Computed properties of Sb2Si2O7 (C2/m)

Sb2Si2O7 was derived from Bi2Si2O7 (C2/m; itself a constructed crystal) by replacing Bi by Sb.

Method
The geometry is from HSE06 (VASP, 520 eV cutoff) under symmetry constraints. Single-point runs followed with G0W0@HSE06 (VASP). Values from r2SCAN (VASP) follow a separate relaxation.

Computing times, on virtual CPUs of a shared Intel Xeon server
Method | k-points | One run
HSE06 (VASP) | 3×3×4 | 6.5 min on 16 CPUs
r2SCAN (VASP) | 4×4×5 | 2.6 min on 1 CPU
TPSS (VASP) | 4×4×5 | 4.3 min on 1 CPU
DD-r2SCANH (VASP) | 3×3×3 | 3.8 min on 6 CPUs
G0W0@HSE06 (VASP) | 2×2×3 | 13 min on 16 CPUs
evGW@r2SCAN (VASP) | 2×2×3 | 17 min on 16 CPUs
One run is the wall time to compute the 11-atom cell from scratch, at fixed geometry with those k-points, plus any analysis of its bands, orbitals and charges, which differs between methods. One run of DD-r2SCANH (VASP) leaves out the run for its permittivity. Semilocal runs correct the energies, forces and stresses of HSE06 (VASP) for a coarse k-mesh, and a single run's time leaves them out.

A machine-learned potential finds that this structure, once disturbed, distorts and gains at least 71 meV per atom. The G0W0@HSE06 k-mesh misses a band edge, which was reached by a step of 0.26 eV along the r2SCAN bands. Spin-orbit coupling is left out of the properties listed below, though the crystal holds Sb. The HSE06 k-mesh is coarse, which can put its gap about 0.05 eV off.

Structure
The crystal is monoclinic (C2/m). Its primitive cell in POSCAR format:
Sb2Si2O7
1.0
-5.9006 0.1503 0.0451
1.6911 -5.655 0.0451
0.4583 0.5993 4.5163
O Si Sb
7 2 2
Direct
0 0 0.5
0.3687 0.3687 0.7633
0.6313 0.6313 0.2367
0.1324 0.414 0.2659
0.8676 0.586 0.7341
0.586 0.8676 0.7341
0.414 0.1324 0.2659
0.2238 0.2238 0.4333
0.7762 0.7762 0.5667
0.6768 0.3232 0
0.3232 0.6768 0

Properties
Property | Method and value
Band gap (eV) | HSE06 gives 3.30, G0W0@HSE06 gives 4.19, r2SCAN gives 2.52
Formation energy (eV/atom) | HSE06 gives −2.081, r2SCAN gives −2.203
Volume per atom (Å³) | HSE06 gives 13.63, r2SCAN gives 13.12
Harmonic-mean electron mass (m_e) | r2SCAN gives 0.714

In HSE06 the gap is indirect. evGW@r2SCAN tends to overestimate gaps. The self-consistent evGW@r2SCAN in the program VASP gives a band gap of 4.35 eV. Local-orbital vdW-DF-C09 in the program SIESTA has no result, as it relaxes the crystal to another structure.

Stability
At 0 K, PBEsol in the program VASP finds it unstable against strain.